Relaxed structures: Fm-3m YH2(111) on F-43m CdTe(111)B

7 cells of YH2(111) on 4 of CdTe(111)B, with [12-3] along [10-1]; the film is strained by −5.0% and −5.0% in the plane and +1.8% along its normal. The learned potential PET-MAD placed the film on the substrate, for up to three pairs of terminations. DFT then relaxed up to 6 Å on each side of the interface, with the rest of the substrate held and the rest of the film rigid, and the same atoms of each slab alone.

The interface (24 Cd, 56 H, 24 Te and 28 Y atoms), relaxed in r2SCAN+rVV10:
132
Lattice="9.2304 0 0 4.6152 7.9938 0 0 0 48" pbc="T T F"
Te 2.315 3.997 7.024
Cd 2.31 1.56 8.712
Cd 4.422 5.212 8.718
Cd 9.438 5.221 8.72
Te 6.926 6.665 9.375
Cd 6.931 1.343 9.828
Te 4.593 2.676 10.038
Te 9.264 2.684 10.036
Te 11.545 6.642 10.035
Cd 4.615 2.665 12.807
Cd 9.23 2.665 12.807
Cd 6.923 6.662 12.807
Cd 11.538 6.662 12.807
Te 0 0 13.749
Te 4.615 0 13.749
Te 2.308 3.997 13.749
Te 6.923 3.997 13.749
Cd 0 0 16.575
Cd 4.615 0 16.575
Cd 2.308 3.997 16.575
Cd 6.923 3.997 16.575
Te 2.308 1.332 17.517
Te 6.923 1.332 17.517
Te 4.615 5.329 17.517
Te 9.23 5.329 17.517
Cd 2.308 1.332 20.344
Cd 6.923 1.332 20.344
Cd 4.615 5.329 20.344
Cd 9.23 5.329 20.344
Te 4.615 2.665 21.286
Te 9.23 2.665 21.286
Te 6.923 6.662 21.286
Te 11.538 6.662 21.286
Cd 4.577 2.581 24.102
Cd 9.229 2.636 24.102
Cd 6.949 6.813 24.069
Cd 11.506 6.593 24.177
Te 6.886 4.083 24.832
Te 2.298 3.881 25.125
Te 13.836 7.98 25.062
Te 9.222 7.982 25.222
Cd 6.82 4.29 27.593
Cd 2.126 2.807 27.838
Cd 0.674 0.296 27.85
Cd 4.113 0.415 28.089
Te 7.077 1.535 28.17
Te 9.484 5.2 28.416
Te 4.193 5.424 28.364
H 7.237 7.04 30.12
H 3.293 2.633 30.207
H 6.571 3.799 30.193
H 9.279 1.41 30.313
H 5.907 0.196 30.418
Y 2.048 1.021 30.615
Y 5.283 2.149 30.616
Y 8.545 3.3 30.71
Y 12.55 7.861 30.679
Y 11.793 4.483 30.803
Y 5.885 5.639 30.896
Y 9.161 6.769 30.953
H 10.58 2.862 31.549
H 3.956 0.711 31.649
H 7.252 1.777 31.581
H 4.583 3.986 31.598
H 11.181 6.435 31.579
H 5.317 7.614 31.594
H 9.832 4.798 31.71
H 7.786 5.174 31.666
H 3.926 5.986 31.662
H 1.97 1.056 32.967
H 5.246 2.168 32.953
H 8.538 3.278 32.955
H 2.622 4.44 32.993
H 12.523 7.903 32.952
H 5.896 5.593 33.058
H 9.212 6.732 33.099
Y 7.213 1.788 33.83
Y 3.925 0.649 33.872
Y 10.525 2.926 33.871
Y 4.596 4.049 33.886
Y 7.869 5.202 33.898
Y 11.206 6.378 33.904
Y 5.277 7.534 33.865
H 5.91 0.269 34.664
H 9.197 1.421 34.65
H 3.262 2.549 34.656
H 6.56 3.671 34.668
H 9.87 4.839 34.656
H 3.955 5.984 34.652
H 7.226 7.11 34.678
H 3.938 0.642 36.075
H 7.234 1.784 36.075
H 10.531 2.926 36.075
H 4.597 4.068 36.075
H 7.893 5.21 36.075
H 11.19 6.352 36.075
H 5.256 7.494 36.075
Y 5.917 0.262 36.893
Y 9.213 1.404 36.893
Y 3.28 2.546 36.893
Y 6.576 3.688 36.893
Y 9.873 4.83 36.893
Y 3.939 5.972 36.893
Y 7.235 7.114 36.893
H 1.959 1.024 37.743
H 5.256 2.166 37.743
H 8.553 3.308 37.743
H 2.619 4.449 37.743
H 5.915 5.591 37.743
H 9.212 6.733 37.743
H 12.508 7.875 37.743
H 5.917 0.26 39.156
H 9.214 1.401 39.156
H 3.28 2.543 39.156
H 6.576 3.686 39.156
H 9.873 4.827 39.156
H 3.939 5.969 39.156
H 7.236 7.111 39.156
Y 1.965 1.022 39.931
Y 5.261 2.164 39.931
Y 8.558 3.306 39.931
Y 2.624 4.448 39.931
Y 5.921 5.59 39.931
Y 9.217 6.732 39.931
Y 12.514 7.874 39.931
H 3.94 0.645 40.936
H 7.236 1.787 40.936
H 10.533 2.929 40.936
H 4.599 4.071 40.936
H 7.896 5.213 40.936
H 11.192 6.355 40.936
H 5.258 7.497 40.936

The strained slab of Fm-3m YH2(111) alone (56 H and 28 Y atoms), relaxed in r2SCAN+rVV10:
84
Lattice="9.2304 0 0 4.6152 7.9938 0 0 0 25.6" pbc="T T F"
H 5.905 0.265 7.271
H 9.201 1.407 7.271
H 3.268 2.549 7.271
H 6.564 3.691 7.271
H 9.861 4.833 7.271
H 3.927 5.975 7.271
H 7.223 7.117 7.271
Y 1.949 1.025 8.291
Y 5.246 2.167 8.292
Y 8.543 3.309 8.292
Y 2.609 4.451 8.292
Y 5.905 5.593 8.291
Y 9.202 6.735 8.291
Y 12.498 7.877 8.292
H 3.929 0.645 9.022
H 7.225 1.787 9.022
H 10.522 2.929 9.022
H 4.588 4.071 9.022
H 7.885 5.213 9.022
H 11.181 6.355 9.022
H 5.247 7.497 9.022
H 1.947 1.032 10.445
H 5.243 2.174 10.445
H 8.54 3.316 10.445
H 2.606 4.458 10.445
H 5.903 5.6 10.445
H 9.199 6.742 10.445
H 12.496 7.884 10.445
Y 3.922 0.653 11.287
Y 7.219 1.795 11.287
Y 10.515 2.937 11.287
Y 4.582 4.079 11.286
Y 7.878 5.221 11.286
Y 11.175 6.363 11.287
Y 5.241 7.505 11.287
H 5.897 0.27 12.109
H 9.194 1.411 12.109
H 3.26 2.553 12.109
H 6.556 3.695 12.109
H 9.853 4.837 12.109
H 3.919 5.979 12.109
H 7.216 7.121 12.109
H 3.925 0.645 13.505
H 7.222 1.787 13.505
H 10.518 2.929 13.505
H 4.585 4.071 13.505
H 7.881 5.213 13.505
H 11.178 6.355 13.505
H 5.244 7.497 13.505
Y 5.904 0.265 14.323
Y 9.201 1.407 14.323
Y 3.267 2.549 14.323
Y 6.564 3.691 14.323
Y 9.86 4.833 14.323
Y 3.927 5.974 14.323
Y 7.223 7.117 14.323
H 1.947 1.026 15.174
H 5.244 2.168 15.174
H 8.54 3.31 15.174
H 2.606 4.452 15.174
H 5.903 5.594 15.174
H 9.2 6.736 15.174
H 12.496 7.878 15.174
H 5.905 0.262 16.587
H 9.201 1.404 16.587
H 3.268 2.546 16.587
H 6.564 3.688 16.587
H 9.861 4.83 16.587
H 3.927 5.972 16.587
H 7.223 7.114 16.587
Y 1.952 1.025 17.361
Y 5.249 2.167 17.361
Y 8.546 3.309 17.361
Y 2.612 4.451 17.361
Y 5.908 5.593 17.361
Y 9.205 6.735 17.361
Y 12.501 7.877 17.361
H 3.927 0.648 18.366
H 7.224 1.79 18.366
H 10.521 2.932 18.366
H 4.587 4.074 18.366
H 7.883 5.216 18.366
H 11.18 6.358 18.366
H 5.246 7.5 18.366
